Relaxed crystal structures

SrYSb (I4/mmm), relaxed in r2SCAN+rVV10:
{"group": "I4/mmm", "cell": {"a": 4.801, "c": 17.239}, "sites": [["Y", "4c", 0, 0.5, 0], ["Sr", "4e", 0, 0, 0.1749], ["Sb", "4e", 0, 0, 0.3724]]}

SrThSb (I4/mmm), relaxed in r2SCAN+rVV10:
{"group": "I4/mmm", "cell": {"a": 4.676, "c": 18.31}, "sites": [["Th", "4c", 0, 0.5, 0], ["Sr", "4e", 0, 0, 0.1767], ["Sb", "4e", 0, 0, 0.3659]]}

LaSbTe (I4/mmm), relaxed in r2SCAN+rVV10:
{"group": "I4/mmm", "cell": {"a": 4.392, "c": 19.332}, "sites": [["Sb", "4c", 0, 0.5, 0], ["La", "4e", 0, 0, 0.1389], ["Te", "4e", 0, 0, 0.3128]]}

LaSbSe (I4/mmm), relaxed in PBEsol:
{"group": "I4/mmm", "cell": {"a": 4.217, "c": 18.29}, "sites": [["Sb", "4c", 0, 0.5, 0], ["La", "4e", 0, 0, 0.1493], ["Se", "4e", 0, 0, 0.3152]]}

YSbTe (I4/mmm), relaxed in PBEsol:
{"group": "I4/mmm", "cell": {"a": 4.21, "c": 18.437}, "sites": [["Sb", "4c", 0, 0.5, 0], ["Y", "4e", 0, 0, 0.1387], ["Te", "4e", 0, 0, 0.3108]]}

LaSbS (I4/mmm), relaxed in PBEsol:
{"group": "I4/mmm", "cell": {"a": 4.139, "c": 17.869}, "sites": [["Sb", "4c", 0, 0.5, 0], ["La", "4e", 0, 0, 0.1543], ["S", "4e", 0, 0, 0.3151]]}

BaAcSb (I4/mmm), relaxed in r2SCAN+rVV10:
{"group": "I4/mmm", "cell": {"a": 5.137, "c": 18.506}, "sites": [["Ac", "4c", 0, 0.5, 0], ["Ba", "4e", 0, 0, 0.1795], ["Sb", "4e", 0, 0, 0.3706]]}

Sr2Sb (I4/mmm), relaxed in PBEsol:
{"group": "I4/mmm", "cell": {"a": 4.958, "c": 17.616}, "sites": [["Sr", "4c", 0, 0.5, 0], ["Sr", "4e", 0, 0, 0.1782], ["Sb", "4e", 0, 0, 0.3655]]}

YSbSe (I4/mmm), relaxed in PBEsol:
{"group": "I4/mmm", "cell": {"a": 4.09, "c": 17.647}, "sites": [["Sb", "4c", 0, 0.5, 0], ["Y", "4e", 0, 0, 0.1491], ["Se", "4e", 0, 0, 0.3128]]}

ThSbTe (I4/mmm), relaxed in r2SCAN+rVV10:
{"group": "I4/mmm", "cell": {"a": 4.442, "c": 18.097}, "sites": [["Sb", "4c", 0, 0.5, 0], ["Th", "4e", 0, 0, 0.1294], ["Te", "4e", 0, 0, 0.3124]]}

LaSbSe (I4/mmm), relaxed in r2SCAN+rVV10:
{"group": "I4/mmm", "cell": {"a": 4.25, "c": 18.561}, "sites": [["Sb", "4c", 0, 0.5, 0], ["La", "4e", 0, 0, 0.1489], ["Se", "4e", 0, 0, 0.3141]]}
